Relaxed structures: Al(111) on YF3(010) (β-YF3 structure)

The metal film is strained to fit the substrate, and the learned potential PET-MAD placed it. DFT then relaxed the substrate's upper half and the film's two nearest planes, with the rest of the film rigid.

The strained film alone (44 Al atoms), relaxed in r2SCAN+rVV10:
44
Lattice="4.3468 6.3644 0 -8.6937 6.3644 0 0 0 32.9551" pbc="T T F"
Al 0.81 2.095 20.617
Al -1.962 3.252 20.601
Al -4.722 4.393 20.599
Al 0.417 4.993 20.623
Al -7.478 5.543 20.617
Al -2.358 6.134 20.599
Al 2.799 6.724 20.597
Al -5.136 7.28 20.599
Al 0.015 7.878 20.599
Al -2.765 9.008 20.615
Al -5.511 10.193 20.6
Al -0.896 1.923 22.845
Al -3.664 3.078 22.848
Al -1.293 4.816 22.845
Al -4.057 5.971 22.846
Al 1.08 6.56 22.849
Al -1.689 7.712 22.846
Al -4.449 8.865 22.843
Al -2.075 10.612 22.85
Al -4.846 11.761 22.847
Al 1.475 3.668 22.851
Al -6.821 7.142 22.854
Al 0.166 0.581 25.036
Al -0.229 3.474 25.036
Al -2.995 4.631 25.036
Al 2.142 5.21 25.036
Al -5.761 5.789 25.036
Al -0.624 6.367 25.036
Al -3.39 7.524 25.036
Al 1.747 8.103 25.036
Al -6.156 8.681 25.036
Al -1.019 9.26 25.036
Al -3.785 10.417 25.036
Al 0.825 2.124 27.339
Al -1.941 3.281 27.339
Al -4.707 4.438 27.339
Al 0.43 5.017 27.339
Al -7.474 5.596 27.339
Al -2.336 6.174 27.339
Al 2.801 6.753 27.339
Al -5.103 7.331 27.339
Al 0.035 7.91 27.339
Al -2.732 9.067 27.339
Al -5.498 10.224 27.339

The substrate's slab alone (72 F and 24 Y atoms), relaxed in r2SCAN+rVV10:
96
Lattice="4.3468 6.3644 0 -8.6937 6.3644 0 0 0 32.9551" pbc="T T F"
F -0.607 1.011 5.5
F -1.57 4.194 5.5
F 2.777 4.194 5.5
F -4.954 7.376 5.5
F -0.607 7.376 5.5
F -1.57 10.558 5.5
F -3.895 3.318 6.714
F 0.452 3.318 6.714
F -6.976 6.5 6.714
F -2.629 6.5 6.714
F 1.718 6.5 6.714
F -3.895 9.683 6.714
Y -1.827 2.38 6.757
Y -4.697 5.563 6.757
Y -0.35 5.563 6.757
Y -6.174 8.745 6.757
Y -1.827 8.745 6.757
Y -4.697 11.927 6.757
F -0.559 1.054 8.074
F -1.617 4.236 8.074
F 2.73 4.236 8.074
F -4.906 7.418 8.074
F -0.559 7.418 8.074
F -1.617 10.6 8.074
F -2.703 2.139 8.891
F -3.82 5.321 8.892
F 0.527 5.321 8.892
F -7.05 8.503 8.891
F -2.703 8.503 8.891
F -3.82 11.685 8.892
Y 0.281 0.831 10.19
F -0.378 3.042 10.198
Y -2.457 4.013 10.191
Y 1.89 4.013 10.191
F -6.144 6.225 10.197
F -1.797 6.225 10.197
F 2.55 6.225 10.197
Y -4.066 7.196 10.19
Y 0.281 7.196 10.19
F -4.725 9.407 10.198
F -0.378 9.407 10.198
Y -2.457 10.378 10.191
F -2.687 2.126 11.468
F -3.833 5.308 11.468
F 0.514 5.308 11.468
F -7.034 8.49 11.468
F -2.687 8.49 11.468
F -3.833 11.672 11.468
F -0.514 1.056 12.332
F -1.66 4.239 12.332
F 2.687 4.238 12.332
F -4.861 7.421 12.332
F -0.514 7.421 12.332
F -1.66 10.603 12.332
Y -1.892 2.349 13.607
F -3.97 3.32 13.6
F 0.376 3.32 13.6
Y -4.63 5.531 13.607
Y -0.283 5.531 13.607
F -6.898 6.502 13.6
F -2.551 6.502 13.6
F 1.796 6.502 13.6
Y -6.239 8.713 13.607
Y -1.892 8.713 13.607
F -3.971 9.684 13.6
Y -4.63 11.895 13.607
F -0.529 1.04 14.906
F -1.647 4.222 14.906
F 2.7 4.222 14.906
F -4.876 7.404 14.906
F -0.53 7.404 14.906
F -1.647 10.586 14.906
F -2.733 2.123 15.72
F -3.791 5.306 15.72
F 0.556 5.306 15.72
F -7.08 8.488 15.72
F -2.733 8.488 15.72
F -3.791 11.67 15.72
Y 0.347 0.795 17.037
Y -2.524 3.978 17.036
Y 1.823 3.978 17.036
Y -4 7.16 17.037
Y 0.347 7.16 17.037
Y -2.524 10.342 17.036
F -0.456 3.04 17.08
F -6.068 6.222 17.08
F -1.721 6.222 17.08
F 2.625 6.222 17.08
F -4.803 9.405 17.08
F -0.456 9.405 17.08
F -2.781 2.165 18.293
F -3.743 5.347 18.293
F 0.603 5.347 18.293
F -7.128 8.529 18.293
F -2.781 8.529 18.293
F -3.743 11.711 18.293

The strained film alone (44 Al atoms), relaxed in r2SCAN+rVV10:
44
Lattice="4.3468 6.3644 0 -8.6937 6.3644 0 0 0 32.9551" pbc="T T F"
Al 0.784 2.095 20.702
Al -1.982 3.252 20.702
Al -4.748 4.409 20.702
Al 0.389 4.987 20.702
Al -7.514 5.566 20.702
Al -2.377 6.145 20.702
Al 2.76 6.723 20.702
Al -5.143 7.302 20.702
Al -0.006 7.88 20.702
Al -2.772 9.038 20.702
Al -5.538 10.195 20.702
Al -0.927 1.91 22.954
Al -3.693 3.067 22.954
Al 1.444 3.645 22.954
Al -1.322 4.803 22.954
Al -4.088 5.96 22.954
Al 1.049 6.538 22.954
Al -6.855 7.117 22.954
Al -1.717 7.695 22.954
Al -4.484 8.853 22.954
Al -2.113 10.588 22.954
Al -4.879 11.745 22.954
Al 0.13 0.573 25.164
Al -0.265 3.465 25.164
Al -3.032 4.623 25.164
Al 2.106 5.201 25.164
Al -5.798 5.78 25.164
Al -0.661 6.358 25.164
Al -3.427 7.516 25.164
Al 1.71 8.094 25.164
Al -6.193 8.673 25.164
Al -1.056 9.251 25.164
Al -3.822 10.408 25.164
Al 0.788 2.115 27.468
Al -1.978 3.273 27.468
Al -4.744 4.43 27.468
Al 0.393 5.008 27.468
Al -7.51 5.587 27.468
Al -2.373 6.166 27.468
Al 2.764 6.744 27.468
Al -5.139 7.323 27.468
Al -0.002 7.901 27.468
Al -2.768 9.058 27.468
Al -5.534 10.216 27.468
